Relaxed structures from a DFT study of Ni at the coincidence interface of Ru(0001) with Ti-terminated TiN(111)

They can include metastable forms and reference structures, such as a clean host or a free molecule. Learned potentials proposed many of the starting structures, and made any amorphous part.

A periodic cell (N39NiRu95Ti52), relaxed in r2SCAN with the first 42 atoms held:
187
Lattice="10.8172 0 0 -5.4086 9.368 0 5.4086 -3.1227 22.3658" pbc="T T T"
N 11.245 -1.65 18.346
N 12.058 1.209 18.323
N 4.123 1.935 18.346
N 9.988 3.342 18.346
N 8.332 -2.351 18.398
N 14.12 -0.964 18.357
N 6.186 -0.238 18.398
N 9.146 0.509 18.357
N 7.038 2.648 18.37
N 2.091 4.081 18.357
N 4.997 4.837 18.37
N 7.913 5.509 18.37
N 0.021 6.216 18.398
Ti 4.906 -1.505 19.528
Ti 7.875 -0.608 19.528
Ti 10.822 0.037 19.503
Ti 2.873 0.724 19.503
Ti 5.772 1.468 19.542
Ti 11.661 2.865 19.503
Ti 6.649 4.332 19.535
Ti 9.567 5.004 19.542
Ti 1.758 5.74 19.528
Ti 4.608 6.523 19.542
Ti 12.869 -2.195 19.551
Ti 8.705 2.208 19.551
Ti 3.782 3.613 19.551
Ru 5.323 3.512 21.736
Ru 8.022 3.593 21.736
Ru 6.603 5.89 21.736
Ru 10.685 -1.152 21.754
Ru 13.416 -1.059 21.762
Ru 3.972 1.2 21.754
Ru 6.758 1.179 21.762
Ru 9.415 1.167 21.762
Ru 12.058 1.209 21.77
Ru 2.526 3.518 21.762
Ru 10.7 3.578 21.754
Ru 3.865 5.813 21.762
Ru 9.325 6.002 21.762
Ru 8.022 -1.197 21.864
Ru 5.342 -1.083 21.864
Ru 1.175 5.907 21.864
Ru 5.274 0.401 1.535
Ru 7.972 0.431 1.532
Ru 6.635 2.76 1.522
Ru -0.086 5.102 1.533
Ru 2.608 5.126 1.535
Ru 5.295 5.12 1.524
Ru 8.007 5.1 1.523
Ru -1.462 7.423 1.534
Ru 1.236 7.45 1.507
Ru 3.932 7.477 1.536
Ru 2.586 0.396 1.587
Ru 10.679 0.441 1.585
Ru 1.263 2.777 1.586
Ru 3.948 2.757 1.552
Ru 9.354 2.776 1.558
Ru 6.634 7.448 1.552
Ru 6.636 -0.368 3.65
Ru 5.295 1.97 3.65
Ru 7.987 1.984 3.644
Ru -1.466 4.333 3.647
Ru 3.945 4.325 3.649
Ru 6.641 4.322 3.65
Ru -2.824 6.658 3.648
Ru -0.111 6.663 3.65
Ru 2.583 6.672 3.65
Ru 1.224 -0.371 3.676
Ru 3.945 -0.383 3.658
Ru 9.324 -0.359 3.66
Ru -0.122 1.992 3.673
Ru 2.598 1.976 3.675
Ru 1.247 4.34 3.663
Ru 5.279 6.664 3.651
Ru 2.584 0.403 5.803
Ru 5.291 0.41 5.828
Ru 7.981 0.425 5.82
Ru 10.682 0.421 5.795
Ru 1.238 2.764 5.795
Ru 3.956 2.752 5.817
Ru 6.643 2.762 5.822
Ru 9.334 2.778 5.808
Ru -0.126 5.105 5.822
Ru 2.591 5.097 5.825
Ru 5.29 5.091 5.823
Ru 7.985 5.101 5.822
Ru -1.481 7.429 5.828
Ru 1.229 7.441 5.826
Ru 3.927 7.439 5.823
Ru 6.625 7.424 5.817
Ru 3.925 -0.382 7.922
Ru 6.642 -0.368 7.949
Ru 9.327 -0.36 7.922
Ru 12.014 -0.379 7.887
Ru 2.6 1.955 7.888
Ru 5.308 1.963 7.939
Ru 8.018 2 7.921
Ru 10.688 2.014 7.874
Ru 1.235 4.312 7.925
Ru 3.94 4.288 7.936
Ru 9.338 4.325 7.939
Ru 2.577 6.643 7.943
Ru 5.262 6.639 7.935
Ru -0.135 6.657 7.946
Ru 7.956 6.659 7.942
Ru 6.639 4.315 7.968
Ru 2.532 0.355 9.979
Ru 10.651 0.508 9.969
Ru 1.276 2.718 9.973
Ni 9.41 2.821 10.038
Ru 5.268 0.332 10.077
Ru 8.011 0.455 10.081
Ru 3.959 2.64 10.072
Ru 6.692 2.75 10.089
Ru -0.071 5.123 10.079
Ru 2.578 5.061 10.087
Ru 5.259 5.056 10.096
Ru 7.971 5.121 10.11
Ru -1.499 7.437 10.079
Ru 1.214 7.421 10.061
Ru 3.861 7.473 10.071
Ru 6.521 7.468 10.073
Ti 5.021 -1.419 12.335
Ti 7.89 -0.738 12.318
Ti 10.842 -0.084 12.292
Ti 2.993 0.809 12.305
Ti 5.841 1.495 12.275
Ti 8.69 2.142 12.26
Ti 0.749 2.938 12.303
Ti 3.743 3.665 12.29
Ti 6.659 4.342 12.294
Ti 9.525 5.075 12.289
Ti 1.646 5.806 12.329
Ti 4.601 6.462 12.283
Ti 7.529 7.209 12.289
N 12.527 -0.459 13.435
N 10.381 1.658 13.413
N 2.468 2.457 13.435
N 8.309 3.83 13.449
N 9.568 -1.205 13.469
N 4.593 0.266 13.48
N 7.479 0.962 13.471
N 5.393 3.158 13.461
N 0.397 4.595 13.479
N 3.317 5.327 13.488
N 6.266 6.021 13.463
N -1.638 6.739 13.491
N 1.247 7.464 13.51
Ti 12.057 1.216 14.627
Ti 11.243 -1.668 14.669
Ti 3.332 -0.946 14.667
Ti 6.233 -0.223 14.677
Ti 9.152 0.495 14.654
Ti 4.153 1.946 14.672
Ti 7.059 2.649 14.669
Ti 9.972 3.366 14.656
Ti 2.073 4.104 14.666
Ti 4.99 4.836 14.677
Ti 7.918 5.526 14.673
Ti 0.007 6.253 14.683
Ti 2.912 6.993 14.681
N 12.904 -2.154 15.91
N 4.991 -1.431 15.934
N 7.898 -0.705 15.932
N 10.816 0.011 15.895
N 2.906 0.737 15.897
N 5.811 1.458 15.92
N 8.725 2.166 15.904
N 11.64 2.891 15.894
N 3.738 3.627 15.91
N 6.653 4.335 15.915
N 9.567 5.043 15.92
N 1.664 5.78 15.936
N 4.582 6.506 15.921
Ti 10.392 1.681 17.149
Ti 6.65 -1.912 17.197
Ti 9.565 -1.186 17.166
Ti 12.486 -0.467 17.15
Ti 4.566 0.249 17.168
Ti 7.472 0.971 17.16
Ti 2.483 2.42 17.152
Ti 5.388 3.14 17.155
Ti 8.316 3.834 17.155
Ti 0.413 4.569 17.167
Ti 3.33 5.304 17.161
Ti 6.251 6.025 17.155
Ti 9.15 6.724 17.163

A periodic cell (N39NiRu95Ti52), relaxed in r2SCAN with the first 42 atoms held:
187
Lattice="10.8172 0 0 -5.4086 9.368 0 5.4086 -3.1227 22.3658" pbc="T T T"
N 11.245 -1.65 18.346
N 12.058 1.209 18.323
N 4.123 1.935 18.346
N 9.988 3.342 18.346
N 8.332 -2.351 18.398
N 14.12 -0.964 18.357
N 6.186 -0.238 18.398
N 9.146 0.509 18.357
N 7.038 2.648 18.37
N 2.091 4.081 18.357
N 4.997 4.837 18.37
N 7.913 5.509 18.37
N 0.021 6.216 18.398
Ti 4.906 -1.505 19.528
Ti 7.875 -0.608 19.528
Ti 10.822 0.037 19.503
Ti 2.873 0.724 19.503
Ti 5.772 1.468 19.542
Ti 11.661 2.865 19.503
Ti 6.649 4.332 19.535
Ti 9.567 5.004 19.542
Ti 1.758 5.74 19.528
Ti 4.608 6.523 19.542
Ti 12.869 -2.195 19.551
Ti 8.705 2.208 19.551
Ti 3.782 3.613 19.551
Ru 5.323 3.512 21.736
Ru 8.022 3.593 21.736
Ru 6.603 5.89 21.736
Ru 10.685 -1.152 21.754
Ru 13.416 -1.059 21.762
Ru 3.972 1.2 21.754
Ru 6.758 1.179 21.762
Ru 9.415 1.167 21.762
Ru 12.058 1.209 21.77
Ru 2.526 3.518 21.762
Ru 10.7 3.578 21.754
Ru 3.865 5.813 21.762
Ru 9.325 6.002 21.762
Ru 8.022 -1.197 21.864
Ru 5.342 -1.083 21.864
Ru 1.175 5.907 21.864
Ru 5.278 0.407 1.533
Ru 7.975 0.437 1.532
Ru 3.952 2.762 1.549
Ru 6.639 2.767 1.53
Ru -0.083 5.107 1.535
Ru 2.613 5.131 1.533
Ru 5.298 5.125 1.522
Ru 8.011 5.106 1.523
Ru -1.458 7.428 1.534
Ru 1.24 7.456 1.507
Ru 3.935 7.483 1.535
Ru 2.589 0.401 1.587
Ru 10.683 0.446 1.588
Ru 1.267 2.782 1.587
Ru 9.358 2.782 1.551
Ru 6.637 7.454 1.553
Ru 5.303 1.979 3.646
Ru 7.995 1.994 3.646
Ru 6.649 4.333 3.643
Ru -2.816 6.668 3.648
Ru 2.59 6.682 3.65
Ru 5.285 6.674 3.65
Ru 1.23 -0.361 3.676
Ru 3.953 -0.373 3.657
Ru 6.643 -0.358 3.657
Ru 9.331 -0.349 3.656
Ru -0.115 2.003 3.675
Ru 2.606 1.986 3.675
Ru -1.458 4.343 3.655
Ru 1.254 4.349 3.658
Ru 3.951 4.336 3.653
Ru -0.104 6.673 3.651
Ru 2.596 0.418 5.799
Ru 5.299 0.429 5.825
Ru 7.996 0.445 5.822
Ru 10.691 0.436 5.801
Ru 1.252 2.78 5.797
Ru 3.967 2.768 5.814
Ru 6.655 2.779 5.817
Ru 9.344 2.79 5.813
Ru -0.114 5.121 5.825
Ru 2.606 5.113 5.821
Ru 5.301 5.108 5.822
Ru 7.99 5.115 5.821
Ru -1.471 7.447 5.823
Ru 6.634 7.438 5.819
Ru 1.241 7.459 5.826
Ru 3.938 7.455 5.824
Ru 3.939 -0.364 7.921
Ru 12.03 -0.361 7.883
Ru 9.344 -0.34 7.92
Ru 2.616 1.973 7.886
Ru 5.34 1.984 7.929
Ru 8.004 2.025 7.935
Ru 10.711 2.022 7.884
Ru 1.254 4.335 7.915
Ru 3.961 4.304 7.94
Ru 9.347 4.359 7.94
Ru -0.12 6.682 7.942
Ru 2.593 6.664 7.942
Ru 5.274 6.657 7.937
Ru 7.972 6.679 7.936
Ru 6.656 -0.342 7.952
Ru 6.655 4.315 7.956
Ru 2.539 0.375 9.973
Ru 10.686 0.501 9.971
Ru 1.312 2.761 9.971
Ru 5.292 0.366 10.088
Ru 8.013 0.471 10.083
Ru 3.997 2.663 10.069
Ni 6.709 2.776 10.109
Ru 9.436 2.847 10.077
Ru -0.037 5.148 10.074
Ru 2.601 5.093 10.076
Ru 5.298 5.051 10.105
Ru 7.97 5.146 10.095
Ru -1.497 7.457 10.078
Ru 1.242 7.453 10.062
Ru 3.878 7.509 10.072
Ru 6.541 7.488 10.071
Ti 5.015 -1.429 12.326
Ti 7.882 -0.74 12.323
Ti 10.831 -0.099 12.303
Ti 2.981 0.798 12.305
Ti 5.831 1.479 12.271
Ti 8.692 2.14 12.287
Ti 0.721 2.92 12.305
Ti 3.729 3.656 12.285
Ti 6.644 4.34 12.276
Ti 9.516 5.05 12.279
Ti 1.636 5.795 12.333
Ti 4.59 6.455 12.272
Ti 7.526 7.197 12.291
N 12.518 -0.469 13.434
N 10.372 1.644 13.434
N 2.458 2.445 13.434
N 9.559 -1.217 13.473
N 4.59 0.26 13.476
N 7.46 0.943 13.483
N 5.383 3.153 13.451
N 8.3 3.827 13.459
N 0.388 4.579 13.477
N 3.31 5.319 13.485
N 6.26 6.009 13.457
N -1.642 6.727 13.486
N 1.24 7.454 13.509
Ti 12.058 1.206 14.635
Ti 11.236 -1.675 14.669
Ti 3.326 -0.953 14.664
Ti 6.222 -0.235 14.678
Ti 9.139 0.483 14.662
Ti 4.149 1.942 14.666
Ti 7.046 2.641 14.663
Ti 9.967 3.36 14.669
Ti 2.069 4.093 14.664
Ti 4.985 4.826 14.667
Ti 7.912 5.521 14.672
Ti -0.001 6.244 14.681
Ti 2.908 6.985 14.68
N 12.901 -2.159 15.909
N 4.986 -1.438 15.935
N 7.893 -0.712 15.935
N 10.812 0.005 15.896
N 2.904 0.732 15.896
N 5.806 1.454 15.918
N 8.717 2.162 15.907
N 11.637 2.887 15.897
N 3.735 3.622 15.909
N 6.648 4.33 15.912
N 9.562 5.04 15.922
N 1.66 5.774 15.935
N 4.578 6.499 15.92
Ti 10.391 1.677 17.15
Ti 6.649 -1.914 17.198
Ti 9.563 -1.189 17.167
Ti 12.485 -0.471 17.15
Ti 4.563 0.247 17.167
Ti 7.47 0.97 17.16
Ti 2.481 2.418 17.151
Ti 5.385 3.139 17.155
Ti 8.314 3.832 17.155
Ti 0.412 4.567 17.168
Ti 3.329 5.301 17.16
Ti 6.249 6.023 17.154
Ti 9.15 6.722 17.162

A periodic cell (N39NiRu95Ti52), relaxed in r2SCAN with the first 42 atoms held:
187
Lattice="10.8172 0 0 -5.4086 9.368 0 5.4086 -3.1227 22.3658" pbc="T T T"
N 11.245 -1.65 18.346
N 12.058 1.209 18.323
N 4.123 1.935 18.346
N 9.988 3.342 18.346
N 8.332 -2.351 18.398
N 14.12 -0.964 18.357
N 6.186 -0.238 18.398
N 9.146 0.509 18.357
N 7.038 2.648 18.37
N 2.091 4.081 18.357
N 4.997 4.837 18.37
N 7.913 5.509 18.37
N 0.021 6.216 18.398
Ti 4.906 -1.505 19.528
Ti 7.875 -0.608 19.528
Ti 10.822 0.037 19.503
Ti 2.873 0.724 19.503
Ti 5.772 1.468 19.542
Ti 11.661 2.865 19.503
Ti 6.649 4.332 19.535
Ti 9.567 5.004 19.542
Ti 1.758 5.74 19.528
Ti 4.608 6.523 19.542
Ti 12.869 -2.195 19.551
Ti 8.705 2.208 19.551
Ti 3.782 3.613 19.551
Ru 5.323 3.512 21.736
Ru 8.022 3.593 21.736
Ru 6.603 5.89 21.736
Ru 10.685 -1.152 21.754
Ru 13.416 -1.059 21.762
Ru 3.972 1.2 21.754
Ru 6.758 1.179 21.762
Ru 9.415 1.167 21.762
Ru 12.058 1.209 21.77
Ru 2.526 3.518 21.762
Ru 10.7 3.578 21.754
Ru 3.865 5.813 21.762
Ru 9.325 6.002 21.762
Ru 8.022 -1.197 21.864
Ru 5.342 -1.083 21.864
Ru 1.175 5.907 21.864
Ru 5.278 0.407 1.534
Ru 7.976 0.437 1.533
Ru 6.639 2.767 1.523
Ru -0.082 5.109 1.534
Ru 2.612 5.133 1.534
Ru 5.298 5.126 1.524
Ru 8.01 5.107 1.524
Ru -1.459 7.429 1.541
Ru 1.24 7.455 1.506
Ru 3.936 7.483 1.542
Ru 2.587 0.4 1.587
Ru 10.685 0.445 1.588
Ru 1.266 2.782 1.592
Ru 3.951 2.763 1.551
Ru 9.358 2.783 1.553
Ru 6.637 7.455 1.554
Ru 6.644 -0.357 3.649
Ru 5.303 1.98 3.648
Ru 7.995 1.994 3.648
Ru -1.459 4.344 3.648
Ru 3.951 4.337 3.647
Ru 6.649 4.333 3.648
Ru 1.23 -0.359 3.684
Ru 3.953 -0.369 3.657
Ru 9.332 -0.345 3.66
Ru -0.117 2.002 3.675
Ru 2.609 1.985 3.676
Ru 1.254 4.349 3.658
Ru -2.818 6.666 3.65
Ru -0.105 6.675 3.652
Ru 2.592 6.683 3.65
Ru 5.288 6.673 3.653
Ru 2.586 0.414 5.787
Ru 5.303 0.427 5.824
Ru 7.995 0.44 5.825
Ru 10.703 0.428 5.789
Ru 1.248 2.781 5.795
Ru 3.969 2.772 5.813
Ru 6.655 2.779 5.819
Ru 9.345 2.795 5.814
Ru -0.113 5.123 5.819
Ru 2.604 5.116 5.817
Ru 5.299 5.108 5.823
Ru 7.993 5.117 5.822
Ru -1.472 7.45 5.827
Ru 1.24 7.458 5.822
Ru 3.94 7.454 5.828
Ru 6.636 7.457 5.807
Ru 3.933 -0.362 7.921
Ni 12.007 -0.371 7.852
Ru 6.655 -0.348 7.944
Ru 9.359 -0.343 7.925
Ru 2.606 1.969 7.874
Ru 5.326 1.987 7.937
Ru 8.016 2.014 7.937
Ru 10.709 2.012 7.885
Ru 1.25 4.338 7.911
Ru 3.951 4.307 7.931
Ru 9.346 4.362 7.931
Ru -0.122 6.683 7.942
Ru 2.587 6.664 7.943
Ru 5.286 6.664 7.943
Ru 7.964 6.693 7.938
Ru 6.649 4.328 7.963
Ru 2.499 0.364 9.931
Ru 10.716 0.485 9.95
Ru 1.301 2.768 9.956
Ru 5.291 0.358 10.067
Ru 8.014 0.442 10.078
Ru 3.962 2.665 10.063
Ru 6.694 2.778 10.105
Ru 9.431 2.856 10.07
Ru -0.046 5.147 10.074
Ru 2.593 5.089 10.08
Ru 5.27 5.068 10.092
Ru 7.977 5.151 10.09
Ru -1.488 7.466 10.075
Ru 1.237 7.455 10.068
Ru 3.873 7.495 10.063
Ru 6.536 7.52 10.063
Ti 5.016 -1.434 12.328
Ti 7.885 -0.746 12.33
Ti 10.818 -0.094 12.297
Ti 2.988 0.796 12.264
Ti 5.841 1.487 12.279
Ti 8.693 2.137 12.287
Ti 0.728 2.924 12.3
Ti 3.733 3.655 12.288
Ti 6.651 4.325 12.298
Ti 9.516 5.05 12.281
Ti 1.637 5.795 12.332
Ti 4.594 6.452 12.276
Ti 7.52 7.19 12.275
N 12.517 -0.468 13.419
N 10.376 1.646 13.431
N 2.463 2.44 13.427
N 9.56 -1.217 13.473
N 4.584 0.256 13.468
N 7.461 0.942 13.488
N 5.385 3.15 13.462
N 8.302 3.823 13.462
N 0.389 4.58 13.477
N 3.311 5.318 13.486
N 6.259 6.012 13.458
N -1.645 6.726 13.483
N 1.241 7.452 13.511
Ti 12.06 1.204 14.622
Ti 11.235 -1.677 14.664
Ti 3.322 -0.954 14.655
Ti 6.221 -0.238 14.681
Ti 9.143 0.482 14.665
Ti 4.147 1.937 14.664
Ti 7.049 2.637 14.675
Ti 9.97 3.36 14.669
Ti 2.069 4.093 14.663
Ti 4.983 4.828 14.676
Ti 7.913 5.523 14.674
Ti 0 6.243 14.681
Ti 2.908 6.983 14.681
N 12.9 -2.158 15.907
N 4.983 -1.438 15.932
N 7.893 -0.713 15.934
N 10.815 0.005 15.894
N 2.903 0.73 15.892
N 5.804 1.451 15.921
N 8.721 2.161 15.909
N 11.639 2.885 15.894
N 3.734 3.619 15.908
N 6.649 4.33 15.915
N 9.563 5.039 15.921
N 1.66 5.773 15.934
N 4.579 6.499 15.921
Ti 12.485 -0.47 17.147
Ti 10.391 1.678 17.149
Ti 2.481 2.417 17.149
Ti 6.649 -1.914 17.199
Ti 9.564 -1.189 17.166
Ti 4.563 0.247 17.165
Ti 7.47 0.97 17.161
Ti 5.385 3.138 17.157
Ti 8.314 3.831 17.155
Ti 0.411 4.567 17.168
Ti 3.329 5.3 17.161
Ti 6.25 6.023 17.155
Ti 9.15 6.722 17.16

A slab (N39NiRu96Ti52, net moment 7.9 μB), relaxed in r2SCAN with the first 42 atoms held:
188
Lattice="10.8172 0 0 -5.4086 9.368 0 0 0 33.02" pbc="T T F"
N 9.146 0.509 12.517
N 1.241 1.209 12.483
N 4.123 1.935 12.506
N 7.038 2.648 12.53
N -0.829 3.342 12.506
N 2.091 4.081 12.517
N 4.997 4.837 12.53
N -2.904 5.509 12.53
N 5.836 7.718 12.506
N -2.106 8.404 12.517
N 0.021 6.216 12.559
N 2.923 7.017 12.559
N 0.777 9.129 12.559
Ti 0.005 0.037 13.664
Ti 2.873 0.724 13.664
Ti 5.772 1.468 13.702
Ti 8.705 2.208 13.712
Ti 0.844 2.865 13.664
Ti 3.782 3.613 13.712
Ti 6.649 4.331 13.696
Ti -1.25 5.003 13.702
Ti 1.758 5.74 13.688
Ti 4.608 6.523 13.702
Ti -3.357 7.173 13.712
Ti -0.503 7.863 13.688
Ti 2.466 8.76 13.688
Ru 1.241 1.209 15.93
Ru 3.972 1.2 15.915
Ru 6.758 1.179 15.923
Ru 9.415 1.167 15.922
Ru 2.525 3.518 15.922
Ru 5.323 3.512 15.897
Ru -0.117 3.578 15.915
Ru 8.022 3.593 15.897
Ru 3.865 5.813 15.923
Ru 6.602 5.89 15.897
Ru -1.492 6.002 15.923
Ru 5.276 8.216 15.915
Ru -2.811 8.309 15.922
Ru 1.175 5.907 16.024
Ru 2.613 8.171 16.024
Ru -0.067 8.285 16.024
Ni 0 6.254 4.768
Ti 10.809 0.004 6.498
Ti 2.91 0.724 6.503
Ti 5.816 1.439 6.503
Ti 8.732 2.172 6.502
Ti 0.819 2.901 6.495
Ti 3.73 3.619 6.502
Ti 6.659 4.335 6.5
Ti -1.233 5.076 6.493
Ti 1.626 5.783 6.498
Ti 4.563 6.493 6.503
Ti -3.325 7.211 6.493
Ti -0.414 7.903 6.497
Ti 2.482 8.646 6.498
N 4.566 0.257 7.623
N 7.48 0.966 7.617
N -0.424 1.688 7.613
N 2.488 2.411 7.611
N 5.401 3.132 7.609
N 8.307 3.84 7.619
N 0.41 4.57 7.633
N 3.333 5.294 7.623
N 6.236 6.015 7.613
N -1.67 6.731 7.633
N 1.243 7.455 7.636
N 4.153 8.176 7.618
N -3.751 8.893 7.613
Ti 9.141 0.489 8.823
Ti 1.241 1.211 8.816
Ti 4.153 1.931 8.827
Ti 7.06 2.647 8.825
Ti -0.846 3.367 8.831
Ti 2.086 4.095 8.829
Ti 4.99 4.815 8.825
Ti -2.919 5.522 8.83
Ti 2.912 6.973 8.838
Ti 5.819 7.694 8.825
Ti -2.088 8.419 8.829
Ti 0.817 9.139 8.838
Ti -0.003 6.252 8.852
N 10.809 0.006 10.066
N 2.905 0.731 10.068
N 5.81 1.451 10.081
N 8.72 2.163 10.074
N 0.824 2.892 10.066
N 3.74 3.62 10.075
N 6.649 4.329 10.078
N -1.256 5.044 10.084
N 1.663 5.776 10.093
N 4.576 6.498 10.08
N -3.329 7.209 10.072
N -0.422 7.933 10.092
N 2.484 8.655 10.087
Ti 4.564 0.242 11.334
Ti 7.468 0.969 11.331
Ti -0.428 1.68 11.321
Ti 2.483 2.418 11.321
Ti 5.387 3.137 11.322
Ti 8.315 3.836 11.324
Ti 0.416 4.569 11.334
Ti 3.329 5.304 11.332
Ti 6.246 6.022 11.323
Ti -1.666 6.721 11.332
Ti 4.15 8.183 11.333
Ti -3.742 8.894 11.321
Ti 1.241 7.454 11.36
Ru -0.113 2.002 18.044
Ru 2.601 1.983 18.045
Ru 6.647 4.332 18.031
Ru -4.181 9.01 18.045
Ru 5.324 1.984 18.056
Ru 8.02 2.008 18.055
Ru 1.228 4.332 18.074
Ru 3.948 4.305 18.056
Ru -1.475 4.36 18.056
Ru 2.587 6.647 18.111
Ru -2.844 6.682 18.056
Ru -0.135 6.691 18.111
Ru 5.275 6.652 18.056
Ru -1.461 9.025 18.073
Ru 1.264 9.026 18.11
Ru 3.949 9.007 18.073
Ru 1.239 1.209 20.157
Ru 3.947 1.216 20.169
Ru 6.659 1.222 20.175
Ru 9.358 1.213 20.168
Ru 2.592 3.543 20.168
Ru 5.301 3.547 20.166
Ru -0.122 3.551 20.169
Ru 7.999 3.557 20.166
Ru -1.484 5.896 20.176
Ru 1.231 5.887 20.196
Ru 3.949 5.875 20.176
Ru 6.641 5.889 20.166
Ru -2.824 8.238 20.168
Ru -0.115 8.245 20.196
Ru 2.6 8.231 20.196
Ru 5.299 8.227 20.169
Ru -0.113 1.991 22.329
Ru 2.588 1.988 22.329
Ru 5.294 1.99 22.333
Ru 8.002 1.992 22.333
Ru -1.468 4.334 22.333
Ru 1.236 4.329 22.33
Ru 3.94 4.328 22.333
Ru 6.645 4.332 22.321
Ru -2.824 6.677 22.333
Ru -0.118 6.674 22.333
Ru 2.59 6.672 22.333
Ru 5.292 6.674 22.333
Ru -4.174 9.019 22.329
Ru -1.471 9.019 22.33
Ru 1.238 9.019 22.333
Ru 3.945 9.018 22.33
Ru 1.236 1.209 24.47
Ru 3.94 1.21 24.47
Ru 6.645 1.211 24.467
Ru 9.35 1.209 24.469
Ru -0.116 3.55 24.47
Ru 2.588 3.551 24.469
Ru 5.294 3.552 24.468
Ru 7.996 3.552 24.468
Ru -1.47 5.893 24.467
Ru 1.236 5.892 24.472
Ru 3.942 5.893 24.467
Ru 6.645 5.892 24.467
Ru -2.82 8.237 24.469
Ru -0.117 8.236 24.472
Ru 2.59 8.236 24.472
Ru 5.294 8.236 24.47
Ru -0.117 1.99 26.514
Ru 2.591 1.992 26.514
Ru 5.295 1.993 26.515
Ru 7.998 1.992 26.515
Ru -1.47 4.331 26.515
Ru 1.236 4.333 26.513
Ru 3.943 4.332 26.515
Ru 6.646 4.333 26.514
Ru -2.82 6.673 26.515
Ru -0.116 6.676 26.513
Ru 2.588 6.672 26.513
Ru 5.296 6.673 26.515
Ru -4.17 9.015 26.514
Ru -1.466 9.017 26.513
Ru 1.24 9.016 26.513
Ru 3.942 9.016 26.513
